Relaxed structures from a DFT study of a free-standing (010) film of 10 cation layers cut from β (C2/m) Ga2O3; indexed on a 12.2 × 3.0 × 5.8 Å cell, with 4 H2O taken up on each face per 69 Å² cell

They can include metastable forms, forms that only their symmetry keeps from distorting, and reference structures, such as a clean host or a free molecule. Many lattices were held, and may come from another functional. Learned potentials proposed many of the starting structures, and made any amorphous part.

A film (40 Ga, 16 H and 68 O atoms), relaxed in r2SCAN+rVV10:
124
Lattice="5.8131 0 0 2.8975 11.8942 0 0 0 31.9" pbc="T T F"
H 0.842 0.067 7.047
H 4.271 3.99 7.011
H 6.468 11.724 7.117
H 4.089 8.306 7.344
O 4.567 11.552 7.33
O 7.345 11.874 7.514
O 4.472 7.527 7.757
O 4.566 4.039 7.924
H 8.02 10.327 8.347
H 3.416 6.396 8.415
H 5.479 5.474 8.451
H 5.777 2.748 8.593
Ga 4.231 1.017 8.985
Ga 4.401 10.825 8.972
O 2.875 5.891 9.094
O 2.745 9.911 9.064
O 5.841 1.966 9.173
O 2.793 2.158 9.163
O 5.932 5.962 9.179
O 5.859 9.724 9.207
Ga 3.23 3.992 9.272
Ga 5.525 7.869 9.255
O 4.37 11.859 10.52
O 4.283 0.024 10.557
Ga 1.427 1.895 10.561
O 1.66 3.916 10.627
Ga 2.806 6.97 10.632
O 7.057 7.959 10.628
Ga 7.255 9.984 10.579
Ga 5.911 4.898 10.705
O 4.321 4.005 10.787
O 4.391 7.869 10.759
Ga 4.391 1.07 12.075
O 6.011 1.942 12.093
O 2.799 2.059 12.146
O 5.897 9.823 12.148
O 2.696 9.941 12.08
Ga 4.311 10.825 12.057
Ga 3.017 4.043 12.229
O 5.871 5.92 12.224
O 2.826 5.964 12.18
Ga 5.674 7.84 12.221
O 4.316 0.048 13.62
Ga 1.375 1.871 13.635
Ga 7.328 10.012 13.631
O 4.389 11.835 13.606
O 1.594 3.874 13.684
O 4.215 3.971 13.736
Ga 5.82 4.858 13.73
Ga 2.873 7.018 13.695
O 4.478 7.909 13.729
O 7.104 8.011 13.677
O 2.735 9.927 15.145
Ga 4.346 10.809 15.133
Ga 4.356 1.072 15.151
O 5.966 1.958 15.15
O 2.763 2.051 15.185
Ga 2.987 4.051 15.235
O 5.852 5.9 15.242
O 2.847 5.984 15.22
Ga 5.711 7.832 15.228
O 5.938 9.832 15.18
O 4.305 0.037 16.68
Ga 1.356 1.885 16.672
O 1.583 3.885 16.72
Ga 2.898 7.02 16.748
O 7.118 7.998 16.715
Ga 7.343 9.999 16.666
O 4.394 11.847 16.658
O 4.193 3.981 16.755
Ga 5.804 4.862 16.768
O 4.508 7.905 16.75
Ga 4.332 1.072 18.205
O 5.937 1.962 18.172
O 2.749 2.065 18.223
O 5.95 9.822 18.217
O 2.758 9.919 18.165
Ga 4.363 10.806 18.171
Ga 2.974 4.065 18.27
O 5.848 5.889 18.294
O 2.859 5.996 18.28
Ga 5.731 7.819 18.266
O 4.286 0.019 19.721
Ga 1.32 1.894 19.679
Ga 7.373 9.991 19.672
O 4.414 11.868 19.677
O 1.543 3.877 19.752
O 4.155 3.995 19.82
Ga 5.771 4.88 19.843
Ga 2.934 7.018 19.825
O 4.555 7.89 19.807
O 7.155 8.008 19.755
O 5.851 1.923 21.142
O 2.864 9.954 21.113
Ga 4.454 10.847 21.195
Ga 4.266 1.025 21.268
O 2.704 2.014 21.273
Ga 2.901 4.039 21.321
O 2.827 5.973 21.343
Ga 5.784 7.844 21.339
O 6.017 9.864 21.273
O 5.829 5.914 21.38
Ga 1.172 1.924 22.646
Ga 7.587 9.941 22.628
O 1.579 0.017 22.721
O 1.506 3.779 22.693
O 4.385 7.915 22.727
O 7.15 8.107 22.738
O 4.205 3.966 22.837
O 7.232 11.841 22.807
Ga 5.861 4.88 22.928
Ga 2.774 6.966 22.915
H 4.32 8.698 23.306
H 4.025 11.423 23.449
H 4.876 0.45 23.485
H 3.666 4.383 23.554
O 3.111 9.988 23.976
O 5.934 1.582 24.145
O 2.991 5.93 24.386
H 5.552 2.361 24.559
O 6.028 5.608 24.569
H 2.113 5.779 24.782
H 5.2 6.019 24.852
H 2.817 9.934 24.889

A film (40 Ga, 16 H and 68 O atoms), relaxed in r2SCAN+rVV10:
124
Lattice="5.8131 0 0 2.8975 11.8942 0 0 0 31.8" pbc="T T F"
H 3.573 11.773 6.983
H 6.451 11.804 7.067
H 4.63 3.515 7.284
H 4.035 8.378 7.318
O 4.432 0.01 7.467
O 4.417 11.857 7.45
O 4.271 4.3 7.704
O 4.429 7.593 7.706
H 0.698 1.617 8.311
H 8.005 10.327 8.314
H 5.381 5.492 8.361
H 3.327 6.401 8.364
Ga 4.294 1.044 8.962
O 5.947 1.965 9.033
O 2.748 9.924 9.02
Ga 4.401 10.843 8.967
O 2.837 2.145 9.136
O 2.828 5.927 9.084
O 5.876 5.966 9.083
O 5.864 9.748 9.139
Ga 3.2 4.015 9.186
Ga 5.503 7.878 9.187
O 4.315 0.032 10.518
Ga 1.457 1.903 10.546
Ga 7.248 9.989 10.544
O 4.402 11.861 10.517
O 1.66 3.913 10.573
Ga 5.897 4.886 10.594
Ga 2.806 7.005 10.595
O 7.043 7.979 10.573
O 4.314 3.983 10.709
O 4.388 7.911 10.71
Ga 4.394 1.073 12.041
O 6.01 1.953 12.044
O 2.696 9.94 12.042
Ga 4.313 10.82 12.041
O 2.802 2.062 12.109
O 5.87 5.916 12.126
O 2.834 5.977 12.128
O 5.904 9.831 12.109
Ga 3.025 4.056 12.16
Ga 5.679 7.837 12.159
O 4.319 0.05 13.58
Ga 1.377 1.881 13.593
O 1.599 3.882 13.626
Ga 5.826 4.87 13.644
Ga 2.88 7.023 13.646
O 7.106 8.01 13.626
Ga 7.33 10.012 13.592
O 4.386 11.842 13.58
O 4.221 3.98 13.671
O 4.485 7.913 13.671
Ga 4.359 1.078 15.107
O 5.968 1.965 15.107
O 2.765 2.056 15.135
O 5.942 9.837 15.135
O 2.739 9.928 15.106
Ga 4.348 10.814 15.107
Ga 2.992 4.056 15.171
O 5.855 5.905 15.167
O 2.852 5.988 15.168
Ga 5.715 7.837 15.171
O 4.31 0.041 16.632
Ga 1.36 1.89 16.628
Ga 7.348 10.003 16.628
O 4.398 11.852 16.631
O 1.587 3.89 16.664
O 4.198 3.981 16.693
Ga 5.807 4.867 16.692
Ga 2.901 7.026 16.692
O 4.511 7.912 16.693
O 7.121 8.003 16.664
O 5.945 1.966 18.128
O 2.764 9.927 18.128
Ga 4.339 1.076 18.154
O 2.753 2.063 18.173
Ga 2.976 4.065 18.207
O 5.846 5.895 18.219
O 2.863 5.997 18.219
Ga 5.734 7.828 18.206
O 5.956 9.83 18.173
Ga 4.37 10.817 18.154
Ga 1.326 1.89 19.64
Ga 7.384 10.003 19.64
O 4.295 0.03 19.672
O 1.551 3.884 19.69
O 7.16 8.009 19.691
O 4.415 11.863 19.673
O 4.156 3.993 19.757
Ga 5.773 4.873 19.758
Ga 2.938 7.02 19.758
O 4.555 7.9 19.755
O 5.849 1.964 21.09
O 2.86 9.93 21.09
Ga 4.267 1.059 21.204
O 2.691 2.032 21.227
O 6.019 9.86 21.227
Ga 4.443 10.833 21.205
Ga 2.895 4.043 21.255
O 5.863 5.914 21.282
O 2.86 5.979 21.281
Ga 5.815 7.85 21.253
Ga 1.152 1.931 22.612
Ga 7.56 9.961 22.613
O 1.525 0.018 22.716
O 1.511 3.801 22.66
O 7.196 8.093 22.663
O 7.188 11.874 22.715
O 4.209 3.977 22.779
Ga 5.861 4.896 22.832
Ga 2.839 6.991 22.837
O 4.492 7.912 22.767
H 4.789 0.453 23.435
H 3.928 11.439 23.439
H 3.653 4.38 23.485
H 5.057 7.563 23.488
O 5.892 1.646 24.094
O 2.818 10.246 24.096
O 5.879 5.91 24.348
O 2.979 5.958 24.332
H 5.5 2.431 24.484
H 3.176 9.462 24.517
H 2.1 5.856 24.732
H 5.036 5.826 24.817

A film (40 Ga, 16 H and 68 O atoms), relaxed in r2SCAN+rVV10:
124
Lattice="5.8131 0 0 2.8975 11.8942 0 0 0 31.9" pbc="T T F"
H 4.772 7.436 7
H 3.552 11.743 7.05
H 6.418 11.825 7.13
O 4.407 0.021 7.516
H 4.747 3.537 7.469
O 4.379 11.873 7.537
O 4.296 4.323 7.789
O 4.354 7.739 7.811
H 0.695 1.558 8.381
H 8.018 10.182 8.385
H 5.351 5.46 8.472
H 3.325 6.427 8.451
Ga 4.293 1.031 9.024
Ga 4.397 10.804 9.016
O 5.948 1.959 9.084
O 2.751 9.897 9.145
O 2.848 2.155 9.204
O 2.828 5.938 9.159
O 5.889 5.956 9.154
O 5.878 9.741 9.217
Ga 3.205 4.021 9.269
Ga 5.51 7.875 9.268
O 4.311 0.037 10.591
Ga 1.459 1.893 10.602
O 1.667 3.914 10.643
Ga 7.242 9.997 10.626
O 4.403 11.85 10.566
Ga 5.909 4.891 10.68
Ga 2.799 7.01 10.678
O 7.034 7.972 10.66
O 4.322 3.992 10.787
O 4.387 7.905 10.775
Ga 4.396 1.077 12.111
O 6.016 1.951 12.107
O 2.695 9.942 12.121
Ga 4.31 10.828 12.103
O 2.804 2.063 12.176
Ga 3.028 4.054 12.235
O 5.87 5.918 12.209
O 2.835 5.977 12.205
Ga 5.676 7.84 12.236
O 5.899 9.833 12.185
O 4.387 11.845 13.647
O 4.32 0.055 13.652
Ga 1.378 1.882 13.66
O 1.6 3.883 13.698
O 4.221 3.979 13.747
Ga 5.826 4.87 13.725
Ga 2.877 7.024 13.722
O 4.483 7.913 13.746
O 7.105 8.013 13.703
Ga 7.329 10.016 13.667
Ga 4.36 1.082 15.179
O 5.97 1.968 15.176
O 2.766 2.058 15.208
Ga 2.992 4.057 15.248
O 5.855 5.907 15.245
O 2.851 5.989 15.244
Ga 5.715 7.84 15.246
O 5.941 9.84 15.209
O 2.739 9.932 15.18
Ga 4.349 10.818 15.176
O 4.31 0.045 16.704
Ga 1.36 1.892 16.699
O 1.587 3.892 16.738
O 7.121 8.006 16.738
Ga 7.348 10.007 16.701
O 4.398 11.854 16.703
O 4.198 3.983 16.77
Ga 5.807 4.869 16.769
Ga 2.901 7.028 16.767
O 4.511 7.914 16.768
Ga 4.339 1.078 18.228
O 5.944 1.968 18.199
O 2.753 2.067 18.248
O 5.956 9.832 18.247
O 2.765 9.931 18.201
Ga 4.37 10.821 18.228
Ga 2.976 4.067 18.283
O 5.846 5.899 18.296
O 2.863 6 18.294
Ga 5.733 7.832 18.282
O 4.293 0.031 19.744
Ga 1.324 1.894 19.712
Ga 7.385 10.005 19.713
O 4.415 11.868 19.745
O 1.55 3.887 19.766
O 4.156 3.997 19.834
Ga 5.773 4.877 19.835
Ga 2.938 7.021 19.833
O 4.554 7.901 19.831
O 7.16 8.012 19.765
O 5.844 1.967 21.159
O 2.863 9.934 21.161
Ga 4.263 1.059 21.276
O 2.689 2.036 21.301
Ga 2.894 4.044 21.332
Ga 5.814 7.855 21.329
O 6.018 9.864 21.3
Ga 4.445 10.841 21.279
O 5.863 5.918 21.359
O 2.859 5.981 21.357
Ga 1.142 1.934 22.683
O 1.508 3.802 22.735
O 7.198 8.099 22.737
Ga 7.564 9.967 22.685
O 1.523 0.025 22.791
O 4.494 7.915 22.847
O 7.185 11.875 22.788
O 4.207 3.985 22.863
Ga 5.862 4.902 22.909
Ga 2.839 6.996 22.912
H 4.792 0.462 23.502
H 3.92 11.438 23.508
H 3.65 4.4 23.563
H 5.058 7.554 23.564
O 5.861 1.653 24.153
O 2.834 10.253 24.161
O 5.881 5.927 24.419
O 2.977 5.956 24.403
H 5.412 2.435 24.482
H 3.226 9.47 24.553
H 2.099 5.857 24.804
H 5.046 5.83 24.9
